Relaxed surfaces of PtSnO4 (Cmmm)

Miller indices refer to the conventional cell with roughly a = 6.5 Å, b = 6.6 Å, c = 3.2 Å. A slab's termination, or an adsorbate's site, needn't be the most stable one. Unless it was free, the lattice is the bulk crystal's, which may come from another functional.

A (010) slab (20 O, 5 Pt and 5 Sn atoms), relaxed in r2SCAN:
30
Lattice="3.1981 0 0 0 6.5395 0 0 0 29.9356" pbc="T T F"
O 1.599 0 7.094
O 0 2.008 8.239
O 0 4.531 8.239
Pt 0 0 8.289
Sn 1.599 3.27 8.456
O 1.599 0 9.574
O 1.599 3.27 10.465
Sn 1.599 0 11.63
O 0 1.281 11.674
Pt 0 3.27 11.692
O 0 5.259 11.674
O 1.599 3.27 12.905
O 1.599 0 13.727
Pt 0 0 14.968
O 0 1.994 14.968
Sn 1.599 3.27 14.968
O 0 4.545 14.968
O 1.599 0 16.208
O 1.599 3.27 17.03
Pt 0 3.27 18.244
Sn 1.599 0 18.305
O 0 1.281 18.262
O 0 5.259 18.262
O 1.599 3.27 19.47
O 1.599 0 20.361
Sn 1.599 3.27 21.48
Pt 0 0 21.646
O 0 2.008 21.696
O 0 4.531 21.696
O 1.599 0 22.842

A (130) slab (20 O, 5 Pt and 5 Sn atoms), relaxed in r2SCAN with the first 12 atoms held:
30
Lattice="3.1981 0 0 0 10.3492 0 0 0 25.2337" pbc="T T F"
O 0 2.262 11.025
O 1.599 7.91 11.31
Sn 1.599 1.052 11.432
O 1.599 4.543 11.555
O 0 10.191 11.839
Pt 0 8.302 12.475
O 0 6.413 13.11
O 1.599 1.712 13.394
Sn 1.599 5.203 13.517
O 1.599 8.694 13.639
O 0 3.993 13.924
Pt 0 2.104 14.559
O 1.599 0.894 7.133
Pt 0 0.712 8.235
O 0 8.283 8.655
O 1.599 3.761 9.25
O 1.599 0.497 9.424
Sn 1.599 7.295 9.351
O 0 5.995 9.688
Pt 0 4.14 10.376
O 0 0.2 15.229
O 1.599 6.413 15.298
Sn 1.599 9.288 15.569
O 1.599 2.337 15.788
O 0 4.37 16.461
O 0 8.362 16.486
Pt 0 6.267 16.555
Sn 1.599 3.599 17.602
O 1.599 5.93 17.771
O 0 2.856 18.539
